Relaxed structures: Fm-3m GeTe(100) on F-43m GaN(110)

5 cells of GeTe(100) on 6 of GaN(110), with [031] along [001]; the film is strained by +1.5% and −4.3% in the plane and +0.1% along its normal. The learned potential PET-MAD placed the film on the substrate, for up to three pairs of terminations. DFT then relaxed up to 6 Å on each side of the interface, with the rest of the substrate held and the rest of the film rigid, and the same atoms of each slab alone.

The strained slab of Fm-3m GeTe(100) alone (40 Ge and 40 Te atoms), relaxed in r2SCAN+rVV10:
80
Lattice="0 8.993 0 -9.5386 0 0 0 0 34.56" pbc="T T F"
Te -2.241 0.704 6.804
Te -7.964 2.502 6.803
Te -4.149 4.301 6.804
Te -0.332 6.099 6.803
Te -6.056 7.898 6.804
Ge -5.343 1.62 7.036
Ge -1.528 3.419 7.035
Ge -7.251 5.217 7.035
Ge -3.436 7.016 7.036
Ge -9.159 8.814 7.035
Ge -2.421 0.721 9.665
Ge -8.144 2.52 9.665
Ge -4.329 4.318 9.665
Ge -0.514 6.117 9.664
Ge -6.236 7.916 9.665
Te -5.119 1.624 9.805
Te -1.304 3.422 9.805
Te -7.027 5.222 9.804
Te -3.211 7.019 9.806
Te -8.934 8.818 9.805
Te -2.316 0.725 12.816
Ge -5.177 1.625 12.816
Te -8.039 2.524 12.816
Ge -1.362 3.423 12.816
Te -4.223 4.323 12.816
Ge -7.085 5.222 12.816
Te -0.408 6.121 12.816
Ge -3.269 7.021 12.816
Te -6.131 7.92 12.816
Ge -8.993 8.819 12.816
Ge -2.316 0.725 15.792
Te -5.177 1.625 15.792
Ge -8.039 2.524 15.792
Te -1.362 3.423 15.792
Ge -4.223 4.323 15.792
Te -7.085 5.222 15.792
Ge -0.408 6.121 15.792
Te -3.269 7.021 15.792
Ge -6.131 7.92 15.792
Te -8.993 8.819 15.792
Te -2.316 0.725 18.769
Ge -5.177 1.625 18.769
Te -8.039 2.524 18.769
Ge -1.362 3.423 18.769
Te -4.223 4.323 18.769
Ge -7.085 5.222 18.769
Te -0.408 6.121 18.769
Ge -3.269 7.021 18.769
Te -6.131 7.92 18.769
Ge -8.993 8.819 18.769
Ge -2.316 0.725 21.746
Te -5.177 1.625 21.746
Ge -8.039 2.524 21.746
Te -1.362 3.423 21.746
Ge -4.223 4.323 21.746
Te -7.085 5.222 21.746
Ge -0.408 6.121 21.746
Te -3.269 7.021 21.746
Ge -6.131 7.92 21.746
Te -8.993 8.819 21.746
Te -2.41 0.72 24.746
Te -8.133 2.518 24.746
Te -4.317 4.317 24.746
Te -0.502 6.116 24.746
Te -6.225 7.914 24.746
Ge -5.093 1.618 24.862
Ge -1.278 3.417 24.862
Ge -7.001 5.215 24.862
Ge -3.186 7.014 24.862
Ge -8.909 8.812 24.862
Ge -2.157 0.743 27.52
Ge -7.88 2.542 27.52
Ge -4.065 4.341 27.52
Ge -0.249 6.139 27.52
Ge -5.973 7.938 27.52
Te -5.303 1.625 27.73
Te -1.487 3.423 27.73
Te -7.21 5.222 27.73
Te -3.395 7.021 27.73
Te -9.118 8.819 27.73
